Relaxed point defects in Ba3MoN3 (R-3)

Each is one defect in a periodic cell, named by the atoms that it adds and removes. Nearby atoms may have rearranged, and its site needn't be the most stable one. Unless it was free, the lattice is the bulk crystal's, which may come from another functional.

One N vacancy (Ba24Mo8N23, net moment 3.8 μB), relaxed in r2SCAN:
55
Lattice="0 0 -10.8065 -10.1621 5.8671 -3.6022 0 11.7342 3.6022" pbc="T T T"
Ba -7.6 5.395 -12.63
N -9 7.189 -10.981
N -3.328 2.575 -10.608
N -5.66 4.605 -10.616
N -8.424 11.397 -10.618
Ba -0.891 2.46 -9.041
Ba -3.408 4.926 -8.972
Ba -6.726 6.823 -9.043
Ba -2.517 8.311 -9.028
Ba -9.231 9.308 -9.025
Ba -5.992 11.258 -9.028
Ba -8.482 13.739 -8.967
Mo -0.007 5.873 -7.643
Mo -5.083 14.659 -7.632
N -4.492 7.127 -7.393
N -6.822 9.137 -7.402
N -3.908 10.158 -7.402
N -9.577 15.901 -7.441
N -8.396 5.539 -7.055
N -1.173 4.529 -7.023
N -0.582 7.557 -7.007
N -6.25 13.318 -7.006
Mo -5.077 8.807 -6.77
Ba -2.583 2.523 -5.5
Ba -5.952 5.383 -5.418
Ba -2.567 6.334 -5.374
Ba -1.695 9.737 -5.426
Ba -7.597 11.283 -5.429
Ba -4.213 12.205 -5.365
Ba -7.659 15.118 -5.381
Ba -8.41 7.91 -5.335
Mo -10.117 17.428 -4.078
Mo -5.088 8.801 -4.041
N -3.928 4.277 -3.793
N -9.577 10.043 -3.794
N -1.749 12.043 -3.778
N -8.999 13.072 -3.795
N -6.27 7.457 -3.418
N -3.347 8.454 -3.406
N -5.674 10.476 -3.408
Mo -0.007 11.725 -3.179
Ba -0.873 8.305 -1.851
Ba -1.743 3.912 -1.757
Ba -4.215 6.36 -1.782
Ba -7.652 9.266 -1.781
Ba -3.43 10.808 -1.762
Ba -6.757 12.664 -1.822
Ba -9.259 15.097 -1.729
N -1.748 6.175 -0.212
N -4.506 12.989 -0.183
N -6.839 15.001 -0.188
N -1.205 10.375 0.155
Mo 0.001 5.862 0.433
Mo -5.087 14.662 0.443
Ba -2.65 12.151 1.906
